Relaxed crystal structures

Sr16Sc15SbO40 (Cm), relaxed in r2SCAN:
{"group": "Cm", "cell": {"a": 12.149, "b": 16.913, "c": 11.242, "beta": 113.74}, "sites": [["Sr", "2a", 0, 0, 0], ["Sr", "2a", 0.1491, 0, 0.7556], ["Sr", "2a", 0.4759, 0, 0.9908], ["Sr", "2a", 0.6533, 0, 0.7778], ["Sr", "4b", 0.141, 0.1498, 0.2569], ["Sr", "4b", 0.1622, 0.2764, 0.7648], ["Sr", "4b", 0.1645, 0.3897, 0.2758], ["Sr", "4b", 0.4754, 0.1112, 0.4846], ["Sr", "4b", 0.4851, 0.2197, 0.9875], ["Sr", "4b", 0.4974, 0.3583, 0.502], ["Sc", "2a", 0.2241, 0, 0.4863], ["Sc", "2a", 0.3405, 0, 0.2069], ["Sc", "2a", 0.79, 0, 0.5618], ["Sc", "4b", 0.2172, 0.1298, 0.9827], ["Sc", "4b", 0.2649, 0.2594, 0.5326], ["Sc", "4b", 0.2845, 0.3787, 0.0366], ["Sc", "4b", 0.3591, 0.1192, 0.7166], ["Sc", "4b", 0.3771, 0.2393, 0.2232], ["Sc", "4b", 0.4238, 0.3703, 0.7752], ["Sb", "2a", 0.9277, 0, 0.2709], ["O", "2a", 0.0708, 0, 0.5153], ["O", "2a", 0.0912, 0, 0.2621], ["O", "2a", 0.2172, 0, 0.0073], ["O", "2a", 0.3232, 0, 0.685], ["O", "2a", 0.3401, 0, 0.3895], ["O", "2a", 0.504, 0, 0.2162], ["O", "2a", 0.6256, 0, 0.5549], ["O", "2a", 0.7813, 0, 0.386], ["O", "2a", 0.8351, 0, 0.0716], ["O", "2a", 0.9296, 0, 0.7561], ["O", "4b", 0.0174, 0.3839, 0.7158], ["O", "4b", 0.0336, 0.2763, 0.2198], ["O", "4b", 0.054, 0.1414, 0.9918], ["O", "4b", 0.0872, 0.1407, 0.7652], ["O", "4b", 0.1033, 0.2699, 0.526], ["O", "4b", 0.1288, 0.3918, 0.044], ["O", "4b", 0.248, 0.1295, 0.5182], ["O", "4b", 0.2757, 0.2521, 0.0241], ["O", "4b", 0.3014, 0.3879, 0.8646], ["O", "4b", 0.31, 0.1242, 0.1885], ["O", "4b", 0.3171, 0.2541, 0.375], ["O", "4b", 0.327, 0.3752, 0.5741], ["O", "4b", 0.338, 0.1122, 0.8905], ["O", "4b", 0.361, 0.2471, 0.7317], ["O", "4b", 0.4071, 0.3654, 0.2297]]}

Sr16ErSc15O40 (Cm), relaxed in r2SCAN:
{"group": "Cm", "cell": {"a": 12.13, "b": 16.955, "c": 11.136, "beta": 113.63}, "sites": [["Sr", "2a", 0, 0, 0], ["Sr", "2a", 0.1467, 0, 0.7465], ["Sr", "2a", 0.4801, 0, 0.9858], ["Sr", "2a", 0.6639, 0, 0.768], ["Sr", "4b", 0.0044, 0.1476, 0.4991], ["Sr", "4b", 0.1421, 0.1476, 0.2512], ["Sr", "4b", 0.1613, 0.2785, 0.7632], ["Sr", "4b", 0.1633, 0.3886, 0.2738], ["Sr", "4b", 0.4792, 0.1106, 0.4767], ["Sr", "4b", 0.4832, 0.2209, 0.9827], ["Er", "2a", 0.9262, 0, 0.2771], ["Sc", "2a", 0.2197, 0, 0.4714], ["Sc", "2a", 0.3405, 0, 0.202], ["Sc", "2a", 0.8002, 0, 0.55], ["Sc", "4b", 0.2188, 0.1292, 0.977], ["Sc", "4b", 0.268, 0.2591, 0.5288], ["Sc", "4b", 0.2838, 0.3816, 0.035], ["Sc", "4b", 0.3591, 0.1173, 0.7098], ["Sc", "4b", 0.3764, 0.2405, 0.2181], ["Sc", "4b", 0.4256, 0.3703, 0.7703], ["O", "2a", 0.0568, 0, 0.4918], ["O", "2a", 0.1, 0, 0.2599], ["O", "2a", 0.2171, 0, 0.0006], ["O", "2a", 0.3155, 0, 0.6748], ["O", "2a", 0.3463, 0, 0.3892], ["O", "2a", 0.5059, 0, 0.2138], ["O", "2a", 0.6356, 0, 0.5395], ["O", "2a", 0.795, 0, 0.3658], ["O", "2a", 0.8256, 0, 0.0615], ["O", "2a", 0.9283, 0, 0.7484], ["O", "4b", 0.0181, 0.3882, 0.7089], ["O", "4b", 0.0351, 0.2736, 0.2191], ["O", "4b", 0.055, 0.1407, 0.9864], ["O", "4b", 0.0892, 0.1406, 0.7587], ["O", "4b", 0.1084, 0.2736, 0.526], ["O", "4b", 0.127, 0.3888, 0.042], ["O", "4b", 0.2421, 0.1298, 0.5117], ["O", "4b", 0.2771, 0.2522, 0.019], ["O", "4b", 0.3038, 0.3864, 0.86], ["O", "4b", 0.3128, 0.1239, 0.1838], ["O", "4b", 0.3223, 0.2505, 0.3738], ["O", "4b", 0.3308, 0.3759, 0.5644], ["O", "4b", 0.3398, 0.1116, 0.8852], ["O", "4b", 0.3663, 0.2468, 0.7269], ["O", "4b", 0.4017, 0.3683, 0.232]]}

TlSr16Sc15O40 (Cm), relaxed in r2SCAN:
{"group": "Cm", "cell": {"a": 12.088, "b": 17.015, "c": 11.13, "beta": 113.49}, "sites": [["Tl", "2a", 0, 0, 0], ["Sr", "2a", 0.0728, 0, 0.721], ["Sr", "2a", 0.2207, 0, 0.4696], ["Sr", "2a", 0.5535, 0, 0.7066], ["Sr", "2a", 0.736, 0, 0.4892], ["Sr", "4b", 0.0525, 0.3895, 0.196], ["Sr", "4b", 0.0558, 0.2795, 0.7027], ["Sr", "4b", 0.0766, 0.1461, 0.2169], ["Sr", "4b", 0.2121, 0.1488, 0.9718], ["Sr", "4b", 0.232, 0.2781, 0.4825], ["Sr", "4b", 0.2387, 0.3879, 0.9927], ["Sc", "2a", 0.295, 0, 0.1961], ["Sc", "2a", 0.4133, 0, 0.9217], ["Sc", "2a", 0.8743, 0, 0.2727], ["Sc", "4b", 0.2905, 0.1293, 0.6971], ["Sc", "4b", 0.3407, 0.2591, 0.2491], ["Sc", "4b", 0.3574, 0.3807, 0.7553], ["Sc", "4b", 0.4318, 0.1176, 0.4305], ["Sc", "4b", 0.4484, 0.2388, 0.9379], ["Sc", "4b", 0.4976, 0.3699, 0.4909], ["O", "2a", 0.133, 0, 0.2217], ["O", "2a", 0.1725, 0, 0.9818], ["O", "2a", 0.2892, 0, 0.7213], ["O", "2a", 0.3902, 0, 0.3969], ["O", "2a", 0.4169, 0, 0.1086], ["O", "2a", 0.5799, 0, 0.9353], ["O", "2a", 0.7091, 0, 0.2603], ["O", "2a", 0.8695, 0, 0.0862], ["O", "2a", 0.8967, 0, 0.7776], ["O", "2a", 0.9993, 0, 0.4692], ["O", "4b", 0.0903, 0.3882, 0.4274], ["O", "4b", 0.1077, 0.2761, 0.9383], ["O", "4b", 0.1259, 0.1406, 0.7068], ["O", "4b", 0.1619, 0.1403, 0.48], ["O", "4b", 0.18, 0.2727, 0.2453], ["O", "4b", 0.1998, 0.3886, 0.7611], ["O", "4b", 0.3146, 0.1294, 0.233], ["O", "4b", 0.3484, 0.2511, 0.7384], ["O", "4b", 0.3746, 0.3857, 0.5791], ["O", "4b", 0.3833, 0.123, 0.904], ["O", "4b", 0.3927, 0.2498, 0.0932], ["O", "4b", 0.403, 0.376, 0.2843], ["O", "4b", 0.4128, 0.1112, 0.6061], ["O", "4b", 0.4394, 0.2468, 0.4473], ["O", "4b", 0.4753, 0.3625, 0.9499]]}

Sr16Sc15GaO40 (Cm), relaxed in r2SCAN:
{"group": "Cm", "cell": {"a": 12.1, "b": 16.904, "c": 11.062, "beta": 114}, "sites": [["Sr", "2a", 0, 0, 0], ["Sr", "2a", 0.1492, 0, 0.7453], ["Sr", "2a", 0.4789, 0, 0.9884], ["Sr", "2a", 0.6627, 0, 0.7621], ["Sr", "4b", 0.0051, 0.1469, 0.4936], ["Sr", "4b", 0.1468, 0.1442, 0.2474], ["Sr", "4b", 0.1612, 0.2796, 0.7583], ["Sr", "4b", 0.1684, 0.3875, 0.2721], ["Sr", "4b", 0.478, 0.1086, 0.4634], ["Sr", "4b", 0.4854, 0.2216, 0.9797], ["Sc", "2a", 0.2136, 0, 0.4646], ["Sc", "2a", 0.8028, 0, 0.5445], ["Sc", "2a", 0.9257, 0, 0.2738], ["Sc", "4b", 0.2238, 0.13, 0.9772], ["Sc", "4b", 0.2679, 0.2589, 0.5238], ["Sc", "4b", 0.2857, 0.3825, 0.0352], ["Sc", "4b", 0.3602, 0.117, 0.7049], ["Sc", "4b", 0.3821, 0.2411, 0.218], ["Sc", "4b", 0.4276, 0.3707, 0.7674], ["Ga", "2a", 0.3461, 0, 0.1974], ["O", "2a", 0.0534, 0, 0.4863], ["O", "2a", 0.0876, 0, 0.2581], ["O", "2a", 0.2265, 0, 0.0111], ["O", "2a", 0.3148, 0, 0.6694], ["O", "2a", 0.3331, 0, 0.3652], ["O", "2a", 0.5067, 0, 0.218], ["O", "2a", 0.6374, 0, 0.5334], ["O", "2a", 0.8007, 0, 0.3584], ["O", "2a", 0.8298, 0, 0.0685], ["O", "2a", 0.9313, 0, 0.7452], ["O", "4b", 0.0172, 0.3888, 0.6988], ["O", "4b", 0.0409, 0.2708, 0.2168], ["O", "4b", 0.0589, 0.1397, 0.9855], ["O", "4b", 0.0911, 0.1408, 0.7565], ["O", "4b", 0.1077, 0.2749, 0.5195], ["O", "4b", 0.1266, 0.3893, 0.0368], ["O", "4b", 0.2395, 0.1293, 0.5065], ["O", "4b", 0.2792, 0.2524, 0.0182], ["O", "4b", 0.3065, 0.3878, 0.8594], ["O", "4b", 0.3235, 0.1229, 0.1847], ["O", "4b", 0.3244, 0.2494, 0.3709], ["O", "4b", 0.3312, 0.376, 0.5593], ["O", "4b", 0.3408, 0.1111, 0.8819], ["O", "4b", 0.3675, 0.2469, 0.7238], ["O", "4b", 0.4025, 0.3705, 0.2338]]}

Sr16BiSc15O40 (Cm), relaxed in r2SCAN:
{"group": "Cm", "cell": {"a": 12.145, "b": 17.006, "c": 11.169, "beta": 113.56}, "sites": [["Sr", "2a", 0, 0, 0], ["Sr", "2a", 0.146, 0, 0.7478], ["Sr", "2a", 0.4766, 0, 0.9863], ["Sr", "2a", 0.661, 0, 0.7735], ["Sr", "4b", 0.0013, 0.1468, 0.4995], ["Sr", "4b", 0.139, 0.1497, 0.2512], ["Sr", "4b", 0.1591, 0.2772, 0.7616], ["Sr", "4b", 0.1596, 0.3887, 0.2725], ["Sr", "4b", 0.479, 0.1103, 0.4797], ["Sr", "4b", 0.4819, 0.2203, 0.9815], ["Bi", "2a", 0.9241, 0, 0.276], ["Sc", "2a", 0.2223, 0, 0.4744], ["Sc", "2a", 0.3369, 0, 0.2029], ["Sc", "2a", 0.7955, 0, 0.555], ["Sc", "4b", 0.2159, 0.129, 0.9765], ["Sc", "4b", 0.2661, 0.2592, 0.5287], ["Sc", "4b", 0.2808, 0.3798, 0.0318], ["Sc", "4b", 0.3576, 0.1177, 0.7102], ["Sc", "4b", 0.3733, 0.2388, 0.2165], ["Sc", "4b", 0.4231, 0.3701, 0.7706], ["O", "2a", 0.0614, 0, 0.5004], ["O", "2a", 0.1047, 0, 0.2596], ["O", "2a", 0.2153, 0, 0.0003], ["O", "2a", 0.3168, 0, 0.6763], ["O", "2a", 0.3474, 0, 0.3916], ["O", "2a", 0.5019, 0, 0.2135], ["O", "2a", 0.6319, 0, 0.5462], ["O", "2a", 0.7859, 0, 0.3724], ["O", "2a", 0.8199, 0, 0.0503], ["O", "2a", 0.9263, 0, 0.751], ["O", "4b", 0.0169, 0.387, 0.7108], ["O", "4b", 0.0313, 0.2758, 0.216], ["O", "4b", 0.0521, 0.1408, 0.9853], ["O", "4b", 0.0867, 0.1402, 0.758], ["O", "4b", 0.1056, 0.2721, 0.5241], ["O", "4b", 0.1256, 0.3895, 0.0423], ["O", "4b", 0.2427, 0.1296, 0.512], ["O", "4b", 0.2726, 0.2512, 0.0175], ["O", "4b", 0.3, 0.3844, 0.8576], ["O", "4b", 0.308, 0.1235, 0.1831], ["O", "4b", 0.318, 0.2519, 0.3718], ["O", "4b", 0.3281, 0.3757, 0.5662], ["O", "4b", 0.3376, 0.1117, 0.885], ["O", "4b", 0.3639, 0.2465, 0.7262], ["O", "4b", 0.4013, 0.3635, 0.2254]]}

Sr16YSc15O40 (Cm), relaxed in r2SCAN:
{"group": "Cm", "cell": {"a": 12.134, "b": 16.966, "c": 11.141, "beta": 113.61}, "sites": [["Sr", "2a", 0, 0, 0], ["Sr", "2a", 0.1469, 0, 0.7468], ["Sr", "2a", 0.4793, 0, 0.9865], ["Sr", "2a", 0.6641, 0, 0.769], ["Sr", "4b", 0.0047, 0.1479, 0.5], ["Sr", "4b", 0.1419, 0.1479, 0.2514], ["Sr", "4b", 0.1614, 0.2783, 0.7632], ["Sr", "4b", 0.1622, 0.3886, 0.2741], ["Sr", "4b", 0.4795, 0.1106, 0.4774], ["Sr", "4b", 0.4831, 0.2209, 0.9828], ["Y", "2a", 0.9258, 0, 0.2775], ["Sc", "2a", 0.2204, 0, 0.4722], ["Sc", "2a", 0.3397, 0, 0.2026], ["Sc", "2a", 0.7999, 0, 0.5509], ["Sc", "4b", 0.2185, 0.1292, 0.9771], ["Sc", "4b", 0.2683, 0.2591, 0.5292], ["Sc", "4b", 0.283, 0.3813, 0.0346], ["Sc", "4b", 0.3593, 0.1173, 0.7102], ["Sc", "4b", 0.3759, 0.2404, 0.218], ["Sc", "4b", 0.4256, 0.3703, 0.7706], ["O", "2a", 0.0577, 0, 0.4935], ["O", "2a", 0.1014, 0, 0.26], ["O", "2a", 0.217, 0, 0.0007], ["O", "2a", 0.316, 0, 0.6753], ["O", "2a", 0.347, 0, 0.3903], ["O", "2a", 0.5051, 0, 0.2144], ["O", "2a", 0.6356, 0, 0.5407], ["O", "2a", 0.7933, 0, 0.3665], ["O", "2a", 0.8243, 0, 0.0595], ["O", "2a", 0.9282, 0, 0.749], ["O", "4b", 0.0183, 0.3881, 0.7094], ["O", "4b", 0.0346, 0.2737, 0.2189], ["O", "4b", 0.0548, 0.1407, 0.9863], ["O", "4b", 0.0891, 0.1406, 0.7587], ["O", "4b", 0.1086, 0.2736, 0.5261], ["O", "4b", 0.1266, 0.3889, 0.0427], ["O", "4b", 0.2424, 0.1298, 0.5122], ["O", "4b", 0.2762, 0.2521, 0.0189], ["O", "4b", 0.3035, 0.386, 0.8598], ["O", "4b", 0.3121, 0.1238, 0.1838], ["O", "4b", 0.3223, 0.2504, 0.3741], ["O", "4b", 0.3309, 0.3759, 0.5649], ["O", "4b", 0.3397, 0.1117, 0.8854], ["O", "4b", 0.3665, 0.2467, 0.7271], ["O", "4b", 0.4011, 0.3673, 0.2309]]}

Sr16LuSc15O40 (Cm), relaxed in r2SCAN:
{"group": "Cm", "cell": {"a": 12.121, "b": 16.95, "c": 11.126, "beta": 113.64}, "sites": [["Sr", "2a", 0, 0, 0], ["Sr", "2a", 0.1467, 0, 0.7463], ["Sr", "2a", 0.4803, 0, 0.9858], ["Sr", "2a", 0.664, 0, 0.7672], ["Sr", "4b", 0.0044, 0.1475, 0.4985], ["Sr", "4b", 0.1419, 0.1475, 0.251], ["Sr", "4b", 0.1612, 0.2786, 0.7631], ["Sr", "4b", 0.164, 0.3886, 0.2739], ["Sr", "4b", 0.4791, 0.1107, 0.476], ["Sr", "4b", 0.4835, 0.2209, 0.9827], ["Lu", "2a", 0.9267, 0, 0.2769], ["Sc", "2a", 0.2195, 0, 0.471], ["Sc", "2a", 0.3407, 0, 0.2018], ["Sc", "2a", 0.8006, 0, 0.5495], ["Sc", "4b", 0.2189, 0.1293, 0.9768], ["Sc", "4b", 0.268, 0.2591, 0.5286], ["Sc", "4b", 0.2842, 0.3817, 0.0353], ["Sc", "4b", 0.3591, 0.1173, 0.7096], ["Sc", "4b", 0.3766, 0.2405, 0.2181], ["Sc", "4b", 0.4257, 0.3703, 0.7702], ["O", "2a", 0.0561, 0, 0.4908], ["O", "2a", 0.0996, 0, 0.2594], ["O", "2a", 0.2171, 0, 0.0003], ["O", "2a", 0.3152, 0, 0.6745], ["O", "2a", 0.346, 0, 0.3888], ["O", "2a", 0.5063, 0, 0.2139], ["O", "2a", 0.6358, 0, 0.5387], ["O", "2a", 0.7958, 0, 0.3651], ["O", "2a", 0.826, 0, 0.0623], ["O", "2a", 0.9283, 0, 0.7481], ["O", "4b", 0.018, 0.3884, 0.7083], ["O", "4b", 0.0354, 0.2737, 0.2192], ["O", "4b", 0.0551, 0.1407, 0.9864], ["O", "4b", 0.0895, 0.1406, 0.7588], ["O", "4b", 0.1084, 0.2736, 0.5259], ["O", "4b", 0.1271, 0.3888, 0.0418], ["O", "4b", 0.2419, 0.1298, 0.5114], ["O", "4b", 0.2772, 0.2523, 0.019], ["O", "4b", 0.3039, 0.3866, 0.86], ["O", "4b", 0.3131, 0.1239, 0.1838], ["O", "4b", 0.3224, 0.2504, 0.3736], ["O", "4b", 0.3308, 0.3759, 0.5641], ["O", "4b", 0.3401, 0.1116, 0.8852], ["O", "4b", 0.3666, 0.2468, 0.7269], ["O", "4b", 0.4023, 0.3686, 0.2326]]}

Sr16Sc15InO40 (Cm), relaxed in r2SCAN:
{"group": "Cm", "cell": {"a": 12.097, "b": 16.969, "c": 11.105, "beta": 113.57}, "sites": [["Sr", "2a", 0, 0, 0], ["Sr", "2a", 0.1467, 0, 0.7462], ["Sr", "2a", 0.482, 0, 0.9835], ["Sr", "2a", 0.6631, 0, 0.764], ["Sr", "4b", 0.0041, 0.1467, 0.495], ["Sr", "4b", 0.1408, 0.1476, 0.2502], ["Sr", "4b", 0.1603, 0.279, 0.7621], ["Sr", "4b", 0.1666, 0.3887, 0.2721], ["Sr", "4b", 0.4786, 0.1109, 0.473], ["Sr", "4b", 0.4842, 0.2205, 0.9819], ["Sc", "2a", 0.2199, 0, 0.4711], ["Sc", "2a", 0.3418, 0, 0.1994], ["Sc", "2a", 0.8027, 0, 0.5479], ["Sc", "4b", 0.219, 0.1295, 0.9759], ["Sc", "4b", 0.268, 0.2592, 0.5275], ["Sc", "4b", 0.2865, 0.3818, 0.0359], ["Sc", "4b", 0.3585, 0.1174, 0.7083], ["Sc", "4b", 0.3774, 0.2399, 0.2175], ["Sc", "4b", 0.4258, 0.3703, 0.7693], ["In", "2a", 0.9287, 0, 0.2785], ["O", "2a", 0.0554, 0, 0.4913], ["O", "2a", 0.0964, 0, 0.2596], ["O", "2a", 0.2167, 0, 0.9994], ["O", "2a", 0.3149, 0, 0.6738], ["O", "2a", 0.3436, 0, 0.3857], ["O", "2a", 0.508, 0, 0.2123], ["O", "2a", 0.6369, 0, 0.5351], ["O", "2a", 0.8, 0, 0.3617], ["O", "2a", 0.8294, 0, 0.0667], ["O", "2a", 0.9279, 0, 0.7463], ["O", "4b", 0.0171, 0.3887, 0.7057], ["O", "4b", 0.0366, 0.275, 0.2184], ["O", "4b", 0.0545, 0.1408, 0.9857], ["O", "4b", 0.0899, 0.1406, 0.7586], ["O", "4b", 0.1081, 0.2735, 0.525], ["O", "4b", 0.1282, 0.3888, 0.0395], ["O", "4b", 0.2411, 0.1296, 0.5106], ["O", "4b", 0.2779, 0.2522, 0.0183], ["O", "4b", 0.3036, 0.3876, 0.8594], ["O", "4b", 0.313, 0.1235, 0.1828], ["O", "4b", 0.3222, 0.2495, 0.3727], ["O", "4b", 0.331, 0.376, 0.5622], ["O", "4b", 0.3407, 0.1114, 0.8848], ["O", "4b", 0.3667, 0.247, 0.7261], ["O", "4b", 0.4047, 0.3663, 0.2333]]}
